Relaxed surfaces of Sr2HgAs2 (Cmc21)

Miller indices refer to the conventional cell with roughly a = 4.5 Å, b = 17.1 Å, c = 7.7 Å. A slab's termination, or an adsorbate's site, needn't be the most stable one. Unless it was free, the lattice is the bulk crystal's, which may come from another functional.

A (130) slab (12 As, 6 Hg and 12 Sr atoms), relaxed in r2SCAN+rVV10:
30
Lattice="7.5451 0 0 0 10.7698 0 0 0 25.2069" pbc="T T F"
Sr 3.875 8.5 7.781
As 5.297 5.936 8.378
Hg 2.653 5.469 8.497
Sr 4.881 2.789 8.859
As 1.703 3.073 8.908
As 5.521 10.6 9.079
Sr 1.006 0.173 9.666
As 1.588 7.772 9.704
Hg 6.41 8.171 9.858
Sr 7.5 5.115 10.518
Sr 3.803 5.989 11.355
Hg 2.55 2.837 11.486
As 5.315 3.271 11.941
Sr 4.918 0.013 12.145
As 1.923 0.417 12.563
As 5.696 7.854 12.644
Sr 1.145 8.258 13.062
As 1.542 5 13.265
Hg 6.323 5.434 13.721
Sr 0.03 2.283 13.852
Sr 3.728 3.156 14.689
Hg 2.638 0.1 15.349
As 5.36 0.499 15.503
Sr 4.779 8.099 15.541
As 1.748 8.442 16.128
As 5.476 5.199 16.299
Sr 1.108 5.482 16.348
Hg 6.426 2.803 16.71
As 1.524 2.335 16.829
Sr 0.102 10.541 17.425

A (021) slab (12 As, 6 Hg and 12 Sr atoms), relaxed in r2SCAN+rVV10 with the first 10 atoms held:
30
Lattice="4.4493 0 0 -2.2246 11.3303 0 0 0 30.528" pbc="T T F"
As 0 3.432 13.329
Sr 0 0.394 13.586
Hg 0 9.3 14.138
As 2.225 7.808 14.48
Hg 2.225 2.923 14.773
Sr 0 5.833 15.343
As 2.225 0.216 15.857
Sr 0 2.101 17.12
Sr 2.225 9.537 17.093
As 2.225 4.378 17.199
As 2.225 9.444 7.664
Sr 2.225 6.432 8.127
As 2.225 2.814 8.573
Hg 0 9.221 8.963
Hg 0 4.006 9.1
Sr 0 0.623 9.483
As 0 6.436 10.294
Sr 2.225 8.461 11.411
Sr 2.225 4.498 11.564
As 0 10.705 11.597
As 0 8.373 18.923
Sr 0 5.399 19.249
Hg 2.225 2.951 19.676
As 0 1.444 20.095
Hg 2.225 8.252 20.426
Sr 0 10.773 21.052
As 2.225 5.104 21.715
Sr 0 3.208 22.462
Sr 0 7.348 22.795
As 2.225 9.419 22.822

A (001) slab (8 As, 4 Hg and 8 Sr atoms), relaxed in r2SCAN+rVV10 with the first 8 atoms held:
20
Lattice="4.4493 0 0 -2.2246 8.4527 0 0 0 29.2874" pbc="T T F"
Sr 0 3.427 12.632
As 2.225 1.106 13.048
As 2.225 5.475 13.304
Hg 0 6.817 14.042
Sr 0 0.54 15.245
Sr 2.225 5.026 16.405
As 0 7.347 16.821
As 0 2.977 17.076
Sr 0 0.477 7.762
As 0 7.409 9.144
Sr 2.225 5.066 9.404
As 0 2.946 9.455
Hg 2.225 1.615 10.338
Sr 2.225 7.97 11.547
Hg 2.225 1.773 17.969
Sr 2.225 8.026 18.943
Sr 0 3.236 20.382
As 2.225 5.362 20.448
As 2.225 0.993 20.582
Hg 0 6.7 20.877

A (010) slab (8 As, 4 Hg and 8 Sr atoms), relaxed in r2SCAN+rVV10:
20
Lattice="4.4493 0 0 0 7.5451 0 0 0 30.707" pbc="T T F"
As 0 1.817 8.027
Sr 0 4.844 7.974
Hg 2.225 2.447 9.31
As 2.225 5.366 9.976
Sr 0 0.063 10.566
Sr 0 3.73 11.629
As 2.225 1.589 12.271
Hg 2.225 6.428 12.813
As 0 5.574 14.058
Sr 0 1.149 14.57
Sr 2.225 4.921 16.137
As 2.225 1.802 16.649
Hg 0 2.655 17.894
As 0 5.362 18.436
Sr 2.225 7.503 19.078
Sr 2.225 3.836 20.141
As 0 1.593 20.731
Hg 0 6.22 21.397
Sr 2.225 1.072 22.733
As 2.225 5.589 22.68

A (011) slab (12 As, 6 Hg and 12 Sr atoms), relaxed in r2SCAN+rVV10 with the first 10 atoms held:
30
Lattice="4.4493 0 0 0 18.5127 0 0 0 25.3054" pbc="T T F"
As 2.225 4.203 11.145
Hg 0 5.729 11.273
Sr 0 2.059 11.367
Sr 2.225 8.207 11.484
Sr 0 16.477 11.925
As 2.225 11.179 12.163
As 2.225 0.109 12.693
Hg 0 10.255 13.384
As 0 7.346 13.594
Sr 2.225 5.057 14.16
As 0 12.007 7.622
Sr 2.225 9.894 8.242
Sr 0 15.926 8.162
Hg 2.225 13.194 8.322
Sr 2.225 5.625 8.543
As 0 0.409 8.636
As 0 7.639 9.026
Hg 2.225 18.267 9.848
As 2.225 15.133 10.11
Sr 0 12.822 10.932
As 0 14.931 14.561
Hg 2.225 16.53 14.651
Sr 0 0.519 14.906
Sr 2.225 12.683 14.923
Sr 2.225 8.848 15.548
As 0 3.532 15.715
As 0 10.821 16.037
Hg 2.225 2.372 16.444
As 2.225 18.108 16.99
Sr 0 16.194 17.339
